Relaxed structures: amorphous SiO2/HfO2 with an oxide layer of 75% Na and 25% Al

Each slab has the added oxide between SiO2 below and HfO2 above. Learned potentials melted, quenched and relaxed it. DFT then relaxed only its middle, for up to 12 steps.

A slab (Al2Hf24Na6O102Si24), relaxed in r2SCAN:
158
Lattice="10.5 0 0 0 10.5 0 0 0 28" pbc="T T F"
O 4.016 4.548 5.182
O 1.372 5.433 5.301
O 9.2 5.596 5.254
O 5.059 8.904 5.263
O 6.581 5.103 5.388
O 3.246 7.139 5.361
O 7.426 7.683 5.427
O 5.934 2.507 5.546
O 7.062 10.428 5.5
O 8.515 2.015 5.649
O 2.529 9.743 5.64
O 0.161 3.307 5.822
Si 2.9 5.617 5.769
Si 7.759 6.128 5.836
Si 5.436 4.038 5.853
Si 3.629 8.592 5.933
Si 6.535 8.962 5.929
O 0.315 0.647 5.952
Si 0.003 4.905 5.975
Si 7.073 1.446 6.08
Si 9.963 1.967 6.352
Si 1.467 10.311 6.725
O 2.956 5.472 7.395
O 7.894 6.068 7.447
O 0.84 8.974 7.443
O 5.168 4.098 7.469
O 10.377 5.223 7.574
O 3.792 8.636 7.569
O 6.391 8.9 7.568
O 7.075 1.338 7.698
O 2.117 0.875 7.799
O 5.305 6.587 7.928
O 9.82 1.981 7.972
Si 4.356 5.309 8.193
O 4.625 1.343 8.277
Si 5.158 8.145 8.31
Si 9.157 5.873 8.427
O 9.45 7.533 8.666
Si 10.491 8.743 8.798
Si 3.176 1.296 8.919
Si 6.075 1.687 8.966
O 9.621 10.091 9.156
O 2.898 2.793 9.45
Si 9.865 1.226 9.473
Na 0.508 3.832 9.493
Na 7.651 9.169 9.536
O 6.17 3.013 9.741
O 4.248 5.064 9.775
O 9.027 5.125 9.783
O 5.164 8.536 9.864
O 1.005 8.384 9.994
O 6.149 0.359 10.05
O 3.436 0.194 10.152
O 0.73 1.497 10.177
O 8.623 1.717 10.489
Si 3.433 3.873 10.552
Si 4.874 10.015 10.566
Na 7.22 4.505 10.813
O 2.057 4.609 10.965
Si 1.36 8.11 11.516
O 2.972 8.109 11.614
Na 2.375 1.432 11.727
O 4.06 3.077 11.798
Si 8.21 1.729 12.095
O 4.853 9.739 12.165
O 0.807 6.817 12.271
O 0.749 9.335 12.45
O 6.707 2.089 12.522
Al 1.666 5.305 12.476
O 8.79 0.227 12.583
Si 4.031 8.47 12.805
O 0.668 1.349 12.998
O 9.092 2.799 13.004
Al 5.244 2.942 13.116
O 5.062 7.258 13.097
Si 10.292 10.489 13.137
O 0.829 4.107 13.407
O 5.557 4.651 13.516
O 3.047 5.635 13.494
Si 0.078 2.739 13.675
Si 4.596 5.88 13.893
O 3.14 8.829 14.106
O 4.421 2.193 14.523
O 10.322 9.936 14.653
Hf 1.268 8.586 14.755
O 0.306 2.355 15.218
Na 1.857 5.051 15.282
O 0.491 6.925 15.355
O 4.561 6.278 15.485
Hf 4.058 2.23 16.42
O 1.712 8.856 16.703
Na 7.399 2.101 16.765
O 5.54 3.455 16.812
O 2.354 3.543 16.865
O 5.906 8.562 16.908
O 9.289 8.609 17.022
Hf 0.755 2.199 17.129
O 2.498 0.954 17.207
O 9.398 3.021 17.188
O 2.376 6.383 17.242
Hf 4.351 7.058 17.271
Hf 7.606 7.457 17.259
O 5.105 0.794 17.367
O 9.01 6.019 17.381
Hf 0.414 7.144 17.374
O 6.236 6.087 17.659
O 7.629 0.392 18.301
O 0.288 0.529 18.277
Hf 2.111 9.882 18.362
Hf 5.852 9.923 18.419
Hf 5.666 4.341 18.548
Hf 9.376 4.376 18.539
Hf 2.375 4.721 18.572
Hf 9.244 9.856 18.594
O 3.936 8.798 18.73
O 0.545 5.672 18.761
O 4.131 5.769 18.823
O 0.686 3.218 18.999
O 3.968 3.237 19.044
O 7.511 3.596 19.037
O 7.566 8.362 19.024
O 0.556 8.524 19.018
O 2.283 4.46 20.661
O 5.785 4.461 20.66
O 9.284 4.46 20.659
O 2.282 9.712 20.672
O 5.785 9.711 20.67
O 9.282 9.711 20.675
O 2.284 1.931 20.86
O 5.781 1.932 20.861
O 9.282 1.933 20.861
O 2.283 7.186 20.865
O 5.782 7.185 20.864
O 9.283 7.185 20.865
Hf 0.533 3.046 21.142
Hf 4.033 3.045 21.144
Hf 7.532 3.047 21.142
Hf 0.533 8.299 21.157
Hf 4.034 8.298 21.155
Hf 7.533 8.299 21.156
Hf 2.283 5.707 22.247
Hf 5.782 5.708 22.247
Hf 9.282 5.706 22.247
Hf 2.283 0.462 22.255
Hf 5.782 0.46 22.254
Hf 9.281 0.464 22.256
O 0.532 4.412 22.617
O 4.034 4.411 22.617
O 7.535 4.412 22.617
O 0.534 9.666 22.632
O 4.037 9.664 22.629
O 7.531 9.665 22.631
O 0.533 1.608 22.671
O 4.031 1.606 22.675
O 7.531 1.608 22.673
O 0.533 6.852 22.676
O 4.031 6.852 22.677
O 7.531 6.852 22.675

A slab (Al2Hf24Na6O102Si24), relaxed in r2SCAN:
158
Lattice="10.5 0 0 0 10.5 0 0 0 28" pbc="T T F"
O 4.233 2.712 5.132
O 6.726 3.791 5.062
O 1.91 1.123 5.521
O 9.252 4.657 5.558
Si 5.255 3.833 5.747
O 4.84 5.424 5.726
O 0.233 6.815 5.875
O 0.331 9.541 5.897
Si 3.357 1.663 6.048
Si 7.985 3.82 6.09
O 4.16 0.255 6.276
O 8.288 2.269 6.409
O 8.543 8.26 6.351
Si 10.364 5.351 6.514
Si 10.164 8.204 6.51
Si 1.011 0.326 6.623
O 1.026 4.237 6.657
O 6.202 9.382 6.75
O 4.175 7.852 6.882
Si 4.406 6.244 7.092
Si 4.647 9.438 7.129
O 10.489 1.35 7.328
O 2.946 2.609 7.329
O 5.408 3.419 7.344
Si 7.622 9.087 7.404
O 7.623 4.59 7.48
O 3.037 5.492 7.482
Si 8.918 1.454 7.647
Si 2.288 4.052 7.658
O 8.337 10.475 7.74
O 1.908 10.267 7.847
O 9.9 5.67 8.046
O 10.433 8.205 8.124
Si 6.268 4.406 8.333
O 5.475 5.844 8.3
O 4.267 9.809 8.67
O 7.386 8.302 8.789
O 8.599 2.178 9.044
O 1.698 3.876 9.137
Si 10.288 6.881 9.052
Si 2.872 10.422 9.243
O 3.527 1.335 9.829
O 1.166 6.384 9.838
O 6.118 4.103 9.886
O 6.247 1.3 10.121
O 9.335 7.485 10.236
Si 8.062 8.531 10.243
Na 0.166 0.268 10.332
Si 1.804 4.937 10.332
Si 7.855 1.301 10.363
O 2.141 9.626 10.392
O 8.383 10.161 10.409
O 3.428 5.155 10.544
Na 3.187 7.696 10.739
Si 4.785 1.509 10.86
Si 4.905 4.502 10.954
O 7.04 7.949 11.31
O 4.67 3.006 11.525
O 1 4.438 11.612
O 0.992 1.707 11.697
O 8.318 1.96 11.722
O 5.488 5.77 11.752
O 4.687 0.381 12.006
Si 6.022 7.192 12.301
Si 1.075 3.035 12.515
O 4.796 8.264 12.458
Na 1.933 10.452 12.641
Si 4.919 9.783 13.191
O 2.488 3.242 13.306
Al 8.644 2.477 13.362
O 10.338 3.117 13.624
O 6.712 6.85 13.687
O 8.813 8.613 13.86
O 6.26 9.943 14.027
O 7.549 3.582 14.083
O 3.598 9.835 14.117
Si 8.051 7.349 14.478
O 8.953 1.181 14.572
Si 2.977 3.354 14.856
O 8.807 6.004 14.909
O 3.899 2.027 15.194
Na 0.493 5.381 15.179
O 1.407 0.604 15.267
O 3.652 4.734 15.272
Hf 8.024 10.008 15.274
Al 3.128 0.44 15.402
Hf 0.117 2.014 15.653
O 1.565 3.362 15.694
Hf 7.619 4.505 15.794
O 7.467 8.007 15.867
Na 5.194 8.562 15.976
O 9.048 3.359 16.492
O 5.903 3.719 16.525
O 9.356 9.605 16.722
O 6.735 0.123 16.798
O 3.982 10.448 16.846
O 0.251 6.68 16.943
O 5.074 6.597 17.011
Hf 5.428 1.806 17.226
Hf 4.226 4.829 17.271
Hf 9.044 7.669 17.411
O 7.825 5.921 17.581
O 0.377 2.097 17.698
O 3.761 2.812 17.819
O 7.189 2.168 18.218
O 2.406 4.956 18.287
O 2.317 8.331 18.329
Na 0.456 10.122 18.348
Hf 9.067 2.868 18.525
Hf 1.282 6.679 18.601
Hf 6.225 6.709 18.63
O 7.545 8.477 18.628
Hf 1.944 2.858 18.746
Hf 3.559 9.828 18.729
Hf 7.336 10.483 18.847
O 5.271 0.723 19.036
O 2.397 0.947 19.05
O 10.278 4.385 19.15
O 5.213 4.967 19.079
O 10.182 7.916 19.117
O 9.177 0.963 19.195
O 4.945 8.291 19.181
O 1.126 2.891 20.765
O 6.376 2.893 20.764
O 1.123 6.381 20.766
O 6.375 6.383 20.766
O 1.122 9.882 20.762
O 6.372 9.887 20.76
O 3.848 2.883 20.964
O 9.097 2.885 20.958
O 3.846 6.381 20.965
O 9.096 6.384 20.962
O 3.844 9.879 20.958
O 9.095 9.885 20.952
Hf 4.957 1.131 21.246
Hf 10.209 1.135 21.244
Hf 10.212 4.634 21.248
Hf 4.958 8.131 21.248
Hf 10.209 8.134 21.245
Hf 4.963 4.633 21.252
Hf 7.624 2.883 22.348
Hf 2.371 9.877 22.349
Hf 7.623 9.883 22.344
Hf 2.374 2.881 22.352
Hf 2.372 6.379 22.353
Hf 7.624 6.384 22.351
O 1.075 1.135 22.718
O 6.327 1.137 22.717
O 1.079 4.634 22.726
O 6.33 4.636 22.727
O 1.075 8.131 22.721
O 6.327 8.138 22.719
O 3.516 1.126 22.771
O 8.768 1.131 22.769
O 3.522 4.629 22.778
O 8.771 4.632 22.772
O 3.517 8.131 22.776
O 8.768 8.137 22.77

A slab (Al2Hf24Na6O102Si24), relaxed in r2SCAN:
158
Lattice="10.5 0 0 0 10.5 0 0 0 29" pbc="T T F"
O 2.177 1.953 5.303
O 4.917 3.121 5.566
O 10.025 1.533 5.721
O 7.594 2.522 5.818
O 1.139 9.95 5.823
O 7.888 10.375 5.95
Si 1.027 1.058 6.082
Si 3.613 2.255 6.076
O 4.228 0.771 6.25
O 7.317 7.693 6.348
Si 8.544 1.323 6.366
Si 6.32 3.353 6.402
O 6.665 4.953 6.41
O 0.892 7.412 6.562
O 9.104 5.886 6.683
O 3.289 8.769 6.701
O 0.946 4.78 6.904
Si 1.653 8.799 6.871
Si 7.544 6.204 6.99
Si 7.343 9.203 6.951
Si 0.102 6.146 7.212
Si 4.272 9.977 7.22
O 5.803 9.532 7.342
O 3.107 3.1 7.376
O 1.308 1.248 7.687
O 6.145 2.661 7.881
Si 2.081 4.221 7.912
O 8.712 1.345 8.011
O 8.376 9.32 8.231
O 3.034 5.487 8.267
O 1.35 9.315 8.412
O 3.615 0.023 8.605
O 7.179 6.339 8.569
Si 2.012 0.276 8.799
O 10.498 6.438 8.792
Si 8.544 0.18 9.135
Si 6.486 2.144 9.379
O 1.528 3.689 9.358
O 4.863 6.819 9.409
O 6.974 0.579 9.55
Si 3.391 6.226 9.637
Si 6.304 6.408 9.917
O 5.044 2.17 10.061
O 7.701 3.003 10.073
O 2.623 7.542 10.092
O 1.725 0.796 10.302
Si 9.928 6.526 10.302
O 9.455 0.283 10.422
Na 10.155 2.561 10.452
O 8.974 5.229 10.545
O 9.012 7.845 10.502
O 6.3 4.99 10.661
Na 5.438 9.571 10.703
O 3.173 5.141 10.819
Si 2.034 3.934 10.951
Si 7.736 4.321 11.066
O 6.624 7.456 11.117
O 0.586 6.748 11.371
Si 4.4 2.012 11.539
O 3.022 2.814 11.576
Si 1.932 7.628 11.579
O 3.901 0.448 11.726
O 1.835 9.208 11.731
Si 2.234 0.252 11.844
O 0.753 3.99 11.827
Si 8.032 7.997 11.789
O 7.616 9.556 11.942
Si 8.882 0.125 12.019
O 8.2 1.483 12.415
O 5.445 2.577 12.569
O 7.818 4.059 12.623
O 2.713 7.014 12.82
O 10.004 9.961 12.868
Na 4.117 5.204 13.106
O 8.577 7.309 13.109
O 1.701 0.853 13.213
Al 7.082 2.561 13.194
Na 10.457 4.202 13.965
O 0.344 6.539 14.452
Al 2.066 7.132 14.506
Si 9.405 7.289 14.601
Hf 0.568 10.262 14.649
O 6.758 2.21 14.807
O 1.877 8.816 14.852
Na 7.821 10.436 14.936
O 9.685 1.29 14.964
O 3.311 5.978 15.155
O 9.535 8.795 15.177
O 8.354 6.352 15.444
Na 2.605 2.52 16.312
O 0.467 3.59 16.324
O 1.1 0.737 16.653
Hf 6.345 2.558 16.651
O 4.609 1.52 16.784
Hf 9.668 2.005 16.763
O 5.771 4.518 16.761
O 7.699 0.968 16.936
O 8.197 3.598 16.9
Hf 4.096 5.824 16.947
Hf 7.725 5.536 17.09
O 6.149 6.94 17.337
O 3.06 7.462 17.372
O 2.732 4.62 17.702
O 9.762 5.98 17.722
Hf 0.746 4.519 18.03
O 9.681 0.507 18.377
Hf 1.197 0.364 18.617
Hf 4.438 0.788 18.589
O 10.127 2.956 18.704
Hf 7.734 0.26 18.771
O 2.684 1.921 18.848
O 6.254 1.968 18.846
O 5.833 9.714 18.765
O 0.713 8.833 18.94
O 3.035 9.819 18.889
O 8.192 8.761 19.008
Hf 9.754 7.473 19.106
Hf 6.277 7.745 19.115
Hf 2.602 7.864 19.156
O 7.839 6.247 19.351
O 1.083 6.317 19.436
O 4.482 6.666 19.47
O 4.54 3.826 20.337
O 1.101 3.871 20.336
O 8.023 3.763 20.424
O 0.914 1.222 20.569
O 8.079 1.214 20.562
O 4.517 1.304 20.622
Hf 9.799 2.825 20.75
Hf 2.815 2.8 20.765
Hf 6.269 2.821 20.801
O 2.759 7.236 21.195
O 6.261 7.235 21.19
O 9.774 7.232 21.194
Hf 1.031 5.699 21.394
Hf 4.531 5.702 21.392
Hf 8.036 5.7 21.392
O 2.78 4.713 21.891
O 6.281 4.716 21.889
O 9.78 4.709 21.899
O 2.764 9.807 21.872
O 6.27 9.808 21.86
O 9.764 9.803 21.875
Hf 1.01 0.405 22.419
Hf 4.511 0.408 22.409
Hf 8.012 0.407 22.421
O 2.77 1.743 22.574
O 6.268 1.743 22.576
O 9.771 1.739 22.592
Hf 2.767 8.139 23.001
Hf 6.268 8.144 22.995
Hf 9.77 8.135 23.002
O 1.021 6.884 23.139
O 4.521 6.888 23.133
O 8.021 6.89 23.13
O 1.016 9.325 23.721
O 4.523 9.33 23.712
O 8.01 9.328 23.721

A slab (Al2Hf24Na6O102Si24), relaxed in r2SCAN:
158
Lattice="10.5 0 0 0 10.5 0 0 0 28" pbc="T T F"
O 4.544 0.043 5.242
O 7.251 0.693 5.159
O 0.292 7.362 5.19
O 1.915 9.595 5.314
O 9.718 9.804 5.275
O 3.735 7.748 5.384
O 5.562 2.706 5.632
O 0.119 4.393 5.607
Si 5.759 1.071 5.796
Si 0.486 8.895 5.759
Si 3.477 9.357 5.765
Si 8.717 0.44 5.891
O 9.642 1.796 5.889
O 4.323 5.068 5.889
Si 0.344 5.976 6.086
Si 3.5 6.407 6.346
Si 5.507 4.121 6.504
Si 10.071 3.192 6.601
O 6.832 5.11 6.636
O 1.92 6.02 6.564
O 9.479 6.137 7.016
O 5.866 0.78 7.392
O 8.721 3.647 7.366
O 0.529 8.757 7.393
O 3.595 9.379 7.393
O 8.28 10.356 7.362
Si 8.234 5.179 7.503
O 0.654 3.058 7.818
O 4.152 6.838 7.773
O 6.113 8.684 7.779
O 5.189 3.599 8.012
Si 6.819 10.139 8.045
Si 4.563 8.34 8.197
O 0.574 0.648 8.389
O 2.898 2.113 8.729
Si 0.458 9.596 8.765
Si 1.295 2.062 8.888
O 7.666 5.495 8.959
Si 4.15 3.102 9.223
O 6.875 0.043 9.636
O 1.804 9.132 9.591
O 9.727 9.097 9.727
Na 5.266 5.79 9.787
O 4.707 8.271 9.81
O 5.162 2.098 9.995
O 3.671 4.311 10.091
O 0.809 2.475 10.384
Si 8.269 5.316 10.449
O 9.268 4.065 10.556
O 9.175 6.603 10.601
Si 5.933 0.931 10.7
Na 8.816 0.232 10.967
Si 9.65 8.042 11.043
Si 1.779 8.9 11.202
O 6.94 5.242 11.339
Si 10.296 3.179 11.439
Si 4.726 8.801 11.385
O 4.869 10.418 11.358
O 0.669 7.777 11.552
O 1.104 10.277 11.746
O 6.943 1.547 11.788
O 3.194 8.438 11.799
O 9.385 2.023 12.13
O 8.614 8.692 12.053
Na 3.377 4.602 12.317
O 5.86 8.183 12.303
O 0.453 4.046 12.671
Si 7.938 2.177 12.943
Si 6.724 5.048 13.012
O 1.501 1.835 13.162
Al 7.401 8.081 13.235
Si 1.235 0.271 13.296
O 7.754 3.746 13.276
O 5.254 4.753 13.398
O 7.54 6.345 13.607
O 2.511 10.055 13.929
Si 1.14 3.189 13.963
O 7.942 1.217 14.173
O 10.491 10.275 14.247
O 2.511 3.885 14.38
Na 9.451 5.285 14.467
O 7.761 9.002 14.666
Al 8.784 10.405 14.944
Na 4.727 10.299 15.032
O 0.096 2.884 15.147
O 0.489 7.363 15.143
Hf 1.638 8.96 15.423
O 3.453 8.215 15.572
O 4.982 2.117 15.936
Hf 3.745 3.612 15.998
O 4.621 5.32 16.448
Na 7.467 7.468 16.511
O 1.71 0.244 16.604
O 9.162 0.601 16.573
O 9.056 5.532 16.74
Hf 0.366 1.802 16.913
O 1.925 5.651 16.919
Hf 0.064 6.875 17.043
O 2.103 2.934 17.066
O 5.613 10.3 17.111
Hf 3.499 7.082 17.197
O 9.531 8.508 17.308
O 1.628 8.262 17.441
O 5.492 7.222 17.691
Hf 5.565 1.741 17.845
O 6.962 3.492 17.93
O 4.326 3.382 18.143
O 10.394 3.253 18.261
Hf 5.516 5.086 18.332
Hf 8.701 4.478 18.389
Hf 8.818 10.027 18.401
Hf 1.796 4.435 18.468
Hf 2.242 10.008 18.469
Hf 5.615 9.071 18.616
O 3.627 8.556 18.729
O 0.289 0.491 18.819
O 7.489 8.647 18.806
O 3.808 0.763 18.876
O 7.218 0.856 18.908
O 0.221 5.796 18.897
O 3.579 5.759 18.947
O 7.32 5.837 18.975
O 1.99 9.975 20.55
O 8.986 9.974 20.549
O 1.989 4.724 20.553
O 5.488 4.722 20.551
O 8.985 4.725 20.554
O 5.487 9.971 20.552
O 1.989 2.001 20.746
O 5.487 1.998 20.746
O 8.987 2.001 20.745
O 1.987 7.25 20.744
O 5.487 7.247 20.746
O 8.987 7.249 20.745
Hf 0.237 0.887 21.033
Hf 3.737 0.884 21.037
Hf 7.237 0.884 21.036
Hf 0.236 6.135 21.037
Hf 3.736 6.133 21.034
Hf 7.236 6.133 21.037
Hf 1.989 3.47 22.137
Hf 5.488 3.469 22.135
Hf 8.988 3.469 22.136
Hf 1.988 8.72 22.133
Hf 5.488 8.717 22.135
Hf 8.988 8.72 22.133
O 0.237 4.763 22.509
O 3.738 4.761 22.507
O 7.235 4.76 22.509
O 0.236 10.013 22.502
O 3.737 10.01 22.509
O 7.238 10.011 22.508
O 0.237 2.321 22.561
O 3.737 2.32 22.563
O 7.238 2.32 22.562
O 0.237 7.572 22.561
O 3.736 7.569 22.559
O 7.237 7.57 22.561

A slab (Al2Hf24Na6O102Si24), relaxed in r2SCAN:
158
Lattice="10.5 0 0 0 10.5 0 0 0 28" pbc="T T F"
O 6.674 5.241 5.139
O 9.338 4.465 5.279
O 5.724 2.921 5.383
O 8.583 6.984 5.368
O 5.652 0.36 5.512
O 3.814 4.537 5.594
O 0.122 8.522 5.61
O 7.84 9.416 5.607
O 0.932 2.723 5.655
Si 5.435 4.437 5.838
Si 8.158 5.497 5.768
O 5.369 8.294 5.759
O 1.144 0.239 5.853
O 3.397 1.702 5.946
O 3.029 6.829 5.975
Si 9.041 8.372 6.024
Si 5.002 1.686 6.129
Si 0.051 3.935 6.233
Si 6.322 9.556 6.173
Si 1.845 1.586 6.356
O 1.177 5.092 6.455
O 2.973 9.179 6.5
Si 1.333 9.261 6.457
Si 2.759 5.348 6.556
Si 4.019 7.942 6.591
O 5.596 4.886 7.4
O 8.157 5.403 7.396
O 9.838 3.473 7.628
O 8.956 8.503 7.646
O 5.412 1.902 7.674
O 6.14 9.698 7.79
O 1.737 1.59 7.975
O 4.577 7.365 8.027
O 0.969 8.95 8.014
O 3.217 5.222 8.139
Si 8.679 4.283 8.446
Si 4.744 5.787 8.453
O 9.903 0.354 8.708
Si 9.995 9.21 8.659
O 7.448 3.324 8.904
Si 6.097 2.397 9.062
Si 0.849 1.044 9.266
Na 1.787 3.804 9.444
Si 5.923 10.033 9.363
O 6.616 0.997 9.71
O 9.428 4.902 9.709
O 4.36 10.065 9.728
O 5.38 5.87 9.898
O 1.765 10.416 9.965
O 5.061 3.131 10.06
O 9.803 8.501 10.078
O 0.451 2.209 10.231
O 2.796 7.882 10.288
O 6.76 9.027 10.31
Si 2.998 9.424 10.411
Na 8.788 1.917 10.79
Si 9.098 5.037 11.324
O 7.555 5.542 11.33
Si 6.021 5.938 11.382
O 2.886 3.847 11.453
Si 4.417 3.442 11.582
Na 2.252 6.207 11.57
Si 9.794 7.966 11.592
O 9.994 6.357 11.719
Si 6.822 8.801 11.924
O 3.045 9.819 12.044
O 9.384 3.745 12.149
O 5.942 7.387 12.135
O 5.199 4.816 12.208
Na 0.995 2.735 12.315
O 0.633 8.462 12.327
O 8.399 8.462 12.27
O 4.916 2.291 12.6
O 6.212 9.955 12.838
Si 1.84 9.298 12.98
O 1.008 0.097 13.577
Hf 5.05 0.849 14.069
O 2.571 8.298 14.071
Na 5.917 4.059 14.284
Na 5.224 7.785 14.308
O 3.144 1.048 14.528
Si 1.645 0.741 14.936
O 5.227 9.769 15.4
O 0.786 1.97 15.515
O 5.553 2.118 15.463
O 5.675 5.966 15.552
Al 2.472 8.389 15.783
O 1.55 9.915 15.952
O 1.299 7.489 16.735
O 9.008 0.198 16.939
O 3.796 8.104 16.949
O 4.052 3.915 17.099
O 1.384 4.317 17.108
Al 5.117 2.352 17.239
O 9.365 4.3 17.195
O 3.729 0.845 17.314
Hf 0.234 2.626 17.322
Hf 5.456 5.398 17.296
O 9.358 7.63 17.299
Hf 5.155 9.842 17.326
Hf 0.074 9.424 17.402
Hf 0.234 5.943 17.563
O 6.511 3.652 17.666
O 6.259 1.038 17.834
O 0.72 0.772 17.936
O 6.894 9.112 18.233
O 7.039 6.045 18.427
Hf 8.022 0.495 18.547
Hf 2.843 4.178 18.676
Hf 8.087 4.236 18.709
Hf 2.897 7.711 18.756
Hf 8.11 7.675 18.828
O 1.644 9.249 18.763
Hf 2.532 0.757 18.899
O 1.615 2.628 18.913
O 1.715 6.028 18.921
O 9.021 2.361 18.965
O 4.239 5.965 18.993
O 4.145 2.478 19.183
O 9.453 5.898 19.204
O 4.156 9.402 19.182
O 9.349 9.42 19.195
O 0.688 0.678 20.773
O 5.937 0.669 20.768
O 0.682 4.186 20.77
O 5.931 4.173 20.764
O 0.69 7.692 20.78
O 5.938 7.668 20.771
O 3.407 0.676 20.965
O 8.657 0.676 20.969
O 3.402 4.176 20.956
O 8.654 4.182 20.963
O 3.408 7.678 20.968
O 8.66 7.681 20.975
Hf 4.518 2.426 21.245
Hf 9.767 2.431 21.25
Hf 4.522 5.925 21.247
Hf 9.772 5.931 21.259
Hf 4.523 9.426 21.252
Hf 9.776 9.431 21.264
Hf 1.934 0.679 22.358
Hf 7.183 0.674 22.356
Hf 1.934 4.179 22.353
Hf 7.18 4.175 22.352
Hf 1.94 7.681 22.363
Hf 7.185 7.673 22.36
O 0.633 2.438 22.724
O 5.882 2.426 22.722
O 0.641 5.935 22.733
O 5.887 5.918 22.725
O 0.639 9.439 22.744
O 5.888 9.422 22.73
O 3.077 2.43 22.775
O 8.325 2.427 22.775
O 3.084 5.925 22.774
O 8.329 5.924 22.784
O 3.083 9.431 22.78
O 8.329 9.427 22.786

A slab (Al2Hf24Na6O102Si24), relaxed in r2SCAN:
158
Lattice="10.5 0 0 0 10.5 0 0 0 28" pbc="T T F"
O 9.456 5.36 5.128
O 6.75 5.894 5.15
O 4.896 7.964 5.124
O 4.37 0.25 5.425
O 0.571 7.324 5.425
O 1.628 4.806 5.511
O 2.514 9.02 5.526
O 4.18 5.397 5.582
Si 5.356 6.507 5.743
Si 4.083 9.208 5.848
O 6.089 2.103 5.891
O 3.513 2.834 5.869
Si 0.357 5.767 5.864
O 0.042 10.028 5.878
Si 8.049 5.33 5.955
Si 1.043 8.726 6.085
Si 4.574 1.642 6.242
Si 3.06 4.377 6.183
O 7.927 3.803 6.463
O 8.487 1.21 6.66
Si 7.349 2.369 6.872
Si 9.803 0.37 7.082
O 8.207 6.273 7.275
O 5.62 6.753 7.326
O 4.476 9.098 7.429
O 0.142 5.611 7.484
O 1.114 8.47 7.677
O 4.504 1.344 7.847
O 0.369 1.413 7.787
O 2.906 4.525 7.806
O 9.441 9.755 8.211
Si 4.758 7.742 8.263
O 6.78 2.412 8.408
Si 9.351 6.058 8.389
O 3.315 7.041 8.429
Si 0.017 8.71 8.835
Si 5.78 1.241 8.974
Si 2.788 5.595 9.005
O 6.315 10.299 8.953
Na 3.056 10.376 9.079
O 9.571 7.446 9.177
Si 0.162 1.833 9.384
O 9.199 4.921 9.504
O 0.719 3.348 9.685
O 1.318 5.838 9.689
O 9.188 1.574 9.82
O 5.347 7.792 9.763
O 0.951 8.982 10.121
O 1.368 1.055 10.232
Si 0.206 4.754 10.193
O 3.582 4.892 10.229
Na 8.04 10.025 10.224
Na 7.787 3.233 10.323
O 5.538 1.897 10.514
O 3.444 8.806 11.181
Si 4.89 7.89 11.347
Si 1.829 8.79 11.509
O 10.366 5.123 11.715
Si 3.591 5.132 11.839
O 6.278 10.257 11.823
Si 1.31 1.122 11.874
Si 6.104 1.298 11.948
O 4.202 6.573 12.01
O 1.239 7.48 12.225
O 10.352 1.671 12.3
O 6.184 7.936 12.27
O 7.593 1.963 12.369
O 2.486 2.091 12.385
O 1.526 10.104 12.395
O 4.419 3.934 12.517
O 8.692 10.039 12.64
O 2.191 5.114 12.687
Si 0.825 5.992 12.716
Si 8.938 1.094 12.93
Al 7.113 9.199 13.102
O 5.008 1.59 13.171
Si 3.716 2.65 13.286
O -0.001 6.067 14.08
O 7.847 8.064 14.428
O 9.232 1.436 14.505
O 6.392 10.038 14.529
O 3.442 2.937 14.798
O 3.619 10.339 14.863
Al 5.164 0.752 14.993
Hf 9.534 7.375 15.306
O 10.354 9.115 15.328
Na 5.213 4.255 15.379
Na 9.406 3.646 15.492
O 6.214 2.166 15.558
Hf 10.146 0.47 16.001
Na 1.91 3.92 16.054
Hf 6.688 8.778 16.122
O 4.983 7.829 16.296
Hf 3.126 9.304 16.435
O 2.021 7.672 16.649
O 0.29 2.251 16.721
O 7.922 7.066 16.692
O 5.285 0.072 16.764
O 10.256 6.105 16.818
O 8.335 0.285 16.927
O 1.597 0.083 17.028
Hf 6.962 2.124 17.326
O 4.725 5.239 17.339
O 7.968 3.875 17.371
Hf 8.362 5.692 18.144
O 5.24 2.581 18.195
O 2.352 3.383 18.218
Hf 0.888 7.128 18.187
Hf 4.904 7.079 18.234
O 6.737 8.872 18.247
O 10.025 8.581 18.317
Hf 1.337 1.609 18.376
O 3.884 8.914 18.375
Hf 4.925 0.117 18.728
Hf 4.065 4.094 18.766
Hf 8.529 9.826 18.767
O 6.855 0.839 19.116
O 10.046 0.855 19.102
O 3.181 6.222 19.108
O 6.608 6.212 19.081
O 3.162 0.969 19.15
O 10.023 5.992 19.219
O 1.359 4.776 20.785
O 4.865 4.777 20.787
O 8.359 4.773 20.788
O 1.358 10.025 20.784
O 4.869 10.026 20.786
O 8.359 10.024 20.789
O 1.358 2.049 20.977
O 8.358 2.049 20.985
O 4.861 2.051 20.979
O 1.36 7.3 20.977
O 4.863 7.301 20.98
O 8.361 7.299 20.983
Hf 3.11 0.937 21.268
Hf 6.609 0.933 21.274
Hf 10.108 0.934 21.271
Hf 3.111 6.186 21.268
Hf 6.612 6.184 21.272
Hf 10.109 6.185 21.27
Hf 1.36 3.52 22.366
Hf 4.861 3.52 22.369
Hf 8.359 3.52 22.372
Hf 1.362 8.77 22.367
Hf 4.864 8.77 22.369
Hf 8.362 8.769 22.372
O 3.109 4.812 22.738
O 6.609 4.81 22.746
O 10.108 4.812 22.743
O 3.111 10.063 22.737
O 6.611 10.06 22.747
O 10.11 10.062 22.744
O 3.108 2.372 22.793
O 6.607 2.37 22.799
O 10.11 2.372 22.796
O 3.111 7.622 22.794
O 6.612 7.619 22.798
O 10.113 7.622 22.795
